Relaxed structures: P63/mmc Co(0001) on R-3m KLaO2(0001)

9 cells of Co(0001) on 4 of KLaO2(0001), with [2-1-10] along [1-210]; the film is strained by +0.1% and +0.1% in the plane and −0.1% along its normal. The learned potential PET-MAD placed the film on the substrate, for up to three pairs of terminations. DFT then relaxed up to 6 Å on each side of the interface, with the rest of the substrate held and the rest of the film rigid, and the same atoms of each slab alone.

The interface (Co54K12La12O24), relaxed in r2SCAN+rVV10:
102
Lattice="-7.4066 0 0 3.7033 -6.4143 0 0 0 44.8" pbc="T T F"
K -2.017 -3.305 6.877
K -3.869 -0.098 6.877
O -0.113 -4.34 8.44
O -1.964 -1.133 8.44
O -3.646 -4.242 8.635
O -5.497 -1.035 8.635
La 1.856 -5.339 9.578
La 0.004 -2.132 9.578
La -1.868 -5.351 9.819
La -3.72 -2.144 9.819
O 1.79 -3.244 10.875
O -0.061 -0.036 10.875
O 0.042 -6.388 10.954
O -1.809 -3.181 10.954
K -3.703 -4.276 12.78
K 0 -4.276 12.78
K -5.555 -1.069 12.78
K -1.852 -1.069 12.78
O -1.852 -5.345 14.664
O 1.852 -5.345 14.664
O -3.703 -2.138 14.664
O 0 -2.138 14.664
La -1.852 -3.207 15.863
La 1.852 -3.207 15.863
La -3.703 0 15.863
La 0 0 15.863
O -3.703 -4.276 17.062
O 0 -4.276 17.062
O -5.555 -1.069 17.062
O -1.852 -1.069 17.062
K -1.852 -5.345 18.946
K 1.852 -5.345 18.946
K -3.703 -2.138 18.946
K 0 -2.138 18.946
O -1.902 -3.235 20.722
O -3.754 -0.027 20.721
O -3.644 -6.378 20.82
O -5.496 -3.172 20.82
La 0.003 -4.273 21.864
La -1.849 -1.066 21.862
La -3.72 -4.285 22.133
La -5.571 -1.077 22.133
O 1.766 -5.394 23.013
O -0.085 -2.185 23.012
O -1.738 -5.277 23.193
O -3.59 -2.07 23.19
K -1.703 -3.11 24.847
K 0.151 -6.323 24.851
Co -3.684 -4.546 27.962
Co -1.213 -4.547 27.988
Co 1.25 -4.546 27.968
Co -4.916 -2.407 27.956
Co -2.452 -2.404 27.995
Co 0.017 -2.41 27.973
Co -6.153 -0.268 27.958
Co -3.685 -0.271 28.005
Co -1.218 -0.272 27.965
Co -2.453 -5.261 29.893
Co 0.021 -5.256 29.905
Co 2.488 -5.26 29.887
Co -3.689 -3.123 29.893
Co -1.214 -3.121 29.903
Co 1.255 -3.12 29.888
Co -4.925 -0.987 29.895
Co -2.445 -0.982 29.907
Co 0.019 -0.982 29.887
Co -3.687 -4.546 31.956
Co -1.219 -4.546 31.959
Co 1.252 -4.545 31.957
Co -4.921 -2.408 31.958
Co -2.454 -2.409 31.959
Co 0.017 -2.407 31.956
Co -6.156 -0.27 31.957
Co -3.688 -0.27 31.959
Co -1.217 -0.269 31.958
Co -2.451 -5.26 33.921
Co 0.018 -5.26 33.921
Co 2.487 -5.26 33.921
Co -3.685 -3.122 33.921
Co -1.216 -3.122 33.921
Co 1.253 -3.122 33.921
Co -4.919 -0.983 33.921
Co -2.45 -0.983 33.921
Co 0.018 -0.983 33.921
Co -3.685 -4.547 35.92
Co -1.216 -4.547 35.92
Co 1.253 -4.547 35.92
Co -4.919 -2.409 35.92
Co -2.451 -2.409 35.92
Co 0.018 -2.409 35.92
Co -6.154 -0.271 35.92
Co -3.685 -0.271 35.92
Co -1.216 -0.271 35.92
Co -2.451 -5.26 37.919
Co 0.018 -5.26 37.919
Co 2.487 -5.26 37.919
Co -3.685 -3.122 37.919
Co -1.216 -3.122 37.919
Co 1.253 -3.122 37.919
Co -4.919 -0.983 37.919
Co -2.45 -0.983 37.919
Co 0.018 -0.983 37.919

The strained slab of P63/mmc Co(0001) alone (Co54), relaxed in r2SCAN+rVV10:
54
Lattice="-7.4066 0 0 3.7033 -6.4143 0 0 0 23.04" pbc="T T F"
Co -3.691 -4.544 6.566
Co -1.222 -4.544 6.566
Co 1.247 -4.544 6.566
Co -4.925 -2.406 6.566
Co -2.456 -2.406 6.566
Co 0.013 -2.406 6.566
Co -6.159 -0.268 6.566
Co -3.691 -0.268 6.566
Co -1.222 -0.268 6.566
Co -2.455 -5.258 8.487
Co 0.014 -5.258 8.488
Co 2.483 -5.258 8.487
Co -3.689 -3.12 8.487
Co -1.22 -3.12 8.487
Co 1.248 -3.12 8.487
Co -4.924 -0.981 8.487
Co -2.455 -0.981 8.487
Co 0.014 -0.981 8.487
Co -3.69 -4.545 10.553
Co -1.221 -4.545 10.553
Co 1.248 -4.545 10.553
Co -4.924 -2.406 10.553
Co -2.455 -2.406 10.553
Co 0.013 -2.406 10.553
Co -6.159 -0.268 10.553
Co -3.69 -0.268 10.553
Co -1.221 -0.268 10.553
Co -2.452 -5.259 12.519
Co 0.017 -5.259 12.519
Co 2.486 -5.259 12.519
Co -3.686 -3.121 12.519
Co -1.217 -3.121 12.519
Co 1.252 -3.121 12.519
Co -4.92 -0.983 12.519
Co -2.452 -0.983 12.519
Co 0.017 -0.983 12.519
Co -3.686 -4.547 14.518
Co -1.217 -4.547 14.518
Co 1.252 -4.547 14.518
Co -4.921 -2.409 14.518
Co -2.452 -2.409 14.518
Co 0.017 -2.409 14.518
Co -6.155 -0.271 14.518
Co -3.686 -0.271 14.518
Co -1.217 -0.271 14.518
Co -2.452 -5.259 16.517
Co 0.017 -5.259 16.517
Co 2.486 -5.259 16.517
Co -3.686 -3.121 16.517
Co -1.217 -3.121 16.517
Co 1.252 -3.121 16.517
Co -4.92 -0.983 16.517
Co -2.452 -0.983 16.517
Co 0.017 -0.983 16.517
